Relaxed surfaces of LaNiGe2 (Cmcm)

Miller indices refer to the conventional cell with roughly a = 4.3 Å, b = 16.9 Å, c = 4.2 Å. A slab's termination, or an adsorbate's site, needn't be the most stable one. Unless it was free, the lattice is the bulk crystal's, which may come from another functional.

A (131) slab with H added as an adsorbate (16 Ge, 1 H, 8 La and 8 Ni atoms), relaxed in RPBE with the first 16 atoms held:
33
Lattice="6.1423 0 0 1.4698 9.7158 0 0 0 25.3566" pbc="T T F"
Ni 5.437 4.335 7.105
Ge 7.066 8.383 7.136
La 2.292 5.445 7.264
Ge 0.872 2.55 7.35
Ge 3.837 2.579 7.354
Ge 5.326 6.623 7.538
La 3.847 9.506 7.618
Ni 5.425 0.836 8.094
Ni 2.37 2.943 9.342
Ge 3.872 7.107 9.738
La 5.429 4.092 9.876
Ge 0.795 1.231 10.03
Ge 3.965 1.222 10.029
La 6.935 8.077 10.327
Ge 2.361 5.063 10.402
Ni 3.868 9.241 10.854
Ni 5.475 1.475 11.982
La 2.416 2.63 12.521
Ge 6.976 5.637 12.482
Ge 2.396 9.481 12.815
Ge 5.395 9.474 12.815
La 3.918 6.608 12.951
Ge 5.485 3.599 13.11
Ni 6.962 7.754 13.574
Ni 2.471 0.221 14.708
La 5.482 1.176 15.244
Ge 4.057 4.108 15.283
Ge 2.418 8.207 15.438
Ge 5.347 8.079 15.521
Ge 2.305 2.35 15.706
La 0.937 5.322 15.681
Ni 3.763 6.325 16.032
H 2.774 5.871 17.164

A (131) slab with H added as an adsorbate (16 Ge, 1 H, 8 La and 8 Ni atoms), relaxed in RPBE with the first 16 atoms held:
33
Lattice="6.1423 0 0 1.4698 9.7158 0 0 0 25.3566" pbc="T T F"
Ni 5.437 4.335 7.105
Ge 7.066 8.383 7.136
La 2.292 5.445 7.264
Ge 0.872 2.55 7.35
Ge 3.837 2.579 7.354
Ge 5.326 6.623 7.538
La 3.847 9.506 7.618
Ni 5.425 0.836 8.094
Ni 2.37 2.943 9.342
Ge 3.872 7.107 9.738
La 5.429 4.092 9.876
Ge 0.795 1.231 10.03
Ge 3.965 1.222 10.029
La 6.935 8.077 10.327
Ge 2.361 5.063 10.402
Ni 3.868 9.241 10.854
Ni 5.49 1.468 11.997
La 2.415 2.616 12.529
Ge 6.981 5.654 12.461
Ge 2.42 9.471 12.826
Ge 5.373 9.487 12.803
La 3.908 6.627 13.005
Ge 5.481 3.6 13.105
Ni 6.956 7.79 13.537
Ni 2.474 0.121 14.812
La 5.507 1.183 15.188
Ge 4.047 4.051 15.345
La 0.937 5.18 15.603
Ge 5.601 7.915 15.568
Ge 2.304 8.138 15.563
Ge 2.262 2.334 15.697
Ni 3.84 6.337 15.768
H 5.066 9.559 16.015

A (131) slab with H added as an adsorbate (16 Ge, 1 H, 8 La and 8 Ni atoms), relaxed in RPBE with the first 16 atoms held:
33
Lattice="6.1423 0 0 1.4698 9.7158 0 0 0 25.3566" pbc="T T F"
Ni 5.437 4.335 7.105
Ge 7.066 8.383 7.136
La 2.292 5.445 7.264
Ge 0.872 2.55 7.35
Ge 3.837 2.579 7.354
Ge 5.326 6.623 7.538
La 3.847 9.506 7.618
Ni 5.425 0.836 8.094
Ni 2.37 2.943 9.342
Ge 3.872 7.107 9.738
La 5.429 4.092 9.876
Ge 0.795 1.231 10.03
Ge 3.965 1.222 10.029
La 6.935 8.077 10.327
Ge 2.361 5.063 10.402
Ni 3.868 9.241 10.854
Ni 5.474 1.455 12.008
Ge 0.86 5.626 12.447
La 2.394 2.629 12.53
Ge 2.41 9.472 12.824
Ge 5.377 9.486 12.839
La 3.921 6.622 12.993
Ge 5.461 3.593 13.127
Ni 6.979 7.756 13.465
Ni 2.433 0.063 14.798
La 5.549 1.24 15.253
Ge 4.061 4.156 15.379
Ge 2.228 8.126 15.515
Ge 5.603 8.111 15.492
La 0.925 5.202 15.562
Ge 2.446 2.225 15.679
Ni 3.915 6.454 15.772
H 1.111 2.847 16.551

A (131) slab with CO added as an adsorbate (1 C, 16 Ge, 8 La, 8 Ni and 1 O atoms), relaxed in RPBE with the first 16 atoms held:
34
Lattice="6.1423 0 0 1.4698 9.7158 0 0 0 25.3566" pbc="T T F"
Ni 5.437 4.335 7.105
Ge 7.066 8.383 7.136
La 2.292 5.445 7.264
Ge 0.872 2.55 7.35
Ge 3.837 2.579 7.354
Ge 5.326 6.623 7.538
La 3.847 9.506 7.618
Ni 5.425 0.836 8.094
Ni 2.37 2.943 9.342
Ge 3.872 7.107 9.738
La 5.429 4.092 9.876
Ge 0.795 1.231 10.03
Ge 3.965 1.222 10.029
La 6.935 8.077 10.327
Ge 2.361 5.063 10.402
Ni 3.868 9.241 10.854
Ni 5.476 1.47 11.994
La 2.407 2.625 12.519
Ge 6.988 5.639 12.48
Ge 2.404 9.477 12.827
Ge 5.385 9.479 12.821
La 3.914 6.616 12.97
Ge 5.482 3.598 13.122
Ni 6.974 7.762 13.527
Ni 2.454 0.182 14.745
La 5.5 1.191 15.244
Ge 3.969 4.16 15.182
Ge 2.41 8.145 15.459
Ge 5.436 8.12 15.462
La 0.914 5.314 15.648
Ge 2.314 2.348 15.708
Ni 3.926 6.335 16.169
C 3.865 6.227 17.929
O 3.826 6.168 19.094

A (131) slab (16 Ge, 8 La and 8 Ni atoms), relaxed in RPBE with the first 16 atoms held:
32
Lattice="6.1423 0 0 1.4698 9.7158 0 0 0 25.3566" pbc="T T F"
Ni 5.437 4.335 7.105
Ge 7.066 8.383 7.136
La 2.292 5.445 7.264
Ge 0.872 2.55 7.35
Ge 3.837 2.579 7.354
Ge 5.326 6.623 7.538
La 3.847 9.506 7.618
Ni 5.425 0.836 8.094
Ni 2.37 2.943 9.342
Ge 3.872 7.107 9.738
La 5.429 4.092 9.876
Ge 0.795 1.231 10.03
Ge 3.965 1.222 10.029
La 6.935 8.077 10.327
Ge 2.361 5.063 10.402
Ni 3.868 9.241 10.854
Ni 5.478 1.459 12.001
Ge 6.979 5.637 12.445
La 2.414 2.621 12.525
Ge 2.406 9.47 12.828
Ge 5.384 9.474 12.827
La 3.916 6.612 12.976
Ge 5.481 3.592 13.114
Ni 6.977 7.755 13.517
Ni 2.452 0.157 14.756
La 5.499 1.199 15.239
Ge 4.022 4.079 15.313
Ge 5.506 8.13 15.507
Ge 2.338 8.155 15.5
La 0.912 5.264 15.588
Ge 2.284 2.323 15.713
Ni 3.912 6.363 15.748
